Relaxed crystal structures

FeNi15Zn4 (P4/mmm), relaxed in r2SCAN:
{"group": "P4/mmm", "cell": {"a": 3.53, "c": 17.62}, "sites": [["Fe", "1a", 0, 0, 0], ["Ni", "1c", 0.5, 0.5, 0], ["Ni", "2e", 0, 0.5, 0.5], ["Ni", "2h", 0.5, 0.5, 0.199], ["Ni", "2h", 0.5, 0.5, 0.3998], ["Ni", "4i", 0, 0.5, 0.0978], ["Ni", "4i", 0, 0.5, 0.2993], ["Zn", "2g", 0, 0, 0.1994], ["Zn", "2g", 0, 0, 0.3996]]}

Fe3Ni12Zn (Im-3m), relaxed in r2SCAN:
{"group": "Im-3m", "cell": {"a": 7.034}, "sites": [["Zn", "2a", 0, 0, 0], ["Fe", "6b", 0, 0.5, 0.5], ["Ni", "24h", 0, 0.2516, 0.2516]]}
